Relaxed crystal structures

MgPt2Ga (P4/mmm), relaxed in r2SCAN:
{"group": "P4/mmm", "cell": {"a": 4.06, "c": 3.623}, "sites": [["Mg", "1a", 0, 0, 0], ["Pt", "2e", 0, 0.5, 0.5], ["Ga", "1c", 0.5, 0.5, 0]]}

LaMgAs2 (P4/nmm), no spin, relaxed in r2SCAN:
{"group": "P4/nmm", "origin": 2, "cell": {"a": 4.242, "c": 10.654}, "sites": [["La", "2c", 0.25, 0.25, 0.2951], ["Mg", "2a", 0.75, 0.25, 0], ["As", "2b", 0.75, 0.25, 0.5], ["As", "2c", 0.25, 0.25, 0.8466]]}

YMgPt2 (P63/mmc), relaxed in r2SCAN:
{"group": "P6_3/mmc", "cell": {"a": 4.461, "c": 8.998}, "sites": [["Mg", "2a", 0, 0, 0], ["Y", "2c", "1/3", "2/3", 0.25], ["Pt", "4f", "1/3", "2/3", 0.5894]]}

ScMgPt2 (P4/mmm), relaxed in r2SCAN:
{"group": "P4/mmm", "cell": {"a": 3.339, "c": 5.963}, "sites": [["Mg", "1a", 0, 0, 0], ["Sc", "1b", 0, 0, 0.5], ["Pt", "2h", 0.5, 0.5, 0.2456]]}

MgZrAs2 (R-3m), relaxed in r2SCAN:
{"group": "R-3m", "cell": {"a": 3.875, "c": 19.231}, "sites": [["Mg", "3a", 0, 0, 0], ["Zr", "3b", 0, 0, 0.5], ["As", "6c", 0, 0, 0.249]]}

CaMgPt2 (Fm-3m), relaxed in r2SCAN:
{"group": "Fm-3m", "cell": {"a": 6.625}, "sites": [["Mg", "4a", 0, 0, 0], ["Ca", "4b", 0.5, 0.5, 0.5], ["Pt", "8c", 0.25, 0.25, 0.25]]}

MgZrPt2 (P4/mmm), relaxed in r2SCAN:
{"group": "P4/mmm", "cell": {"a": 3.289, "c": 6.469}, "sites": [["Mg", "1a", 0, 0, 0], ["Zr", "1b", 0, 0, 0.5], ["Pt", "2h", 0.5, 0.5, 0.2502]]}

ScMgPt2 (I4/mmm), relaxed in r2SCAN:
{"group": "I4/mmm", "cell": {"a": 4.696, "c": 6.017}, "sites": [["Mg", "2a", 0, 0, 0], ["Sc", "2b", 0, 0, 0.5], ["Pt", "4d", 0, 0.5, 0.25]]}

ScMgPt2 (P4/mmm), relaxed in r2SCAN:
{"group": "P4/mmm", "cell": {"a": 4.643, "c": 3.083}, "sites": [["Mg", "1a", 0, 0, 0], ["Sc", "1c", 0.5, 0.5, 0], ["Pt", "2e", 0, 0.5, 0.5]]}
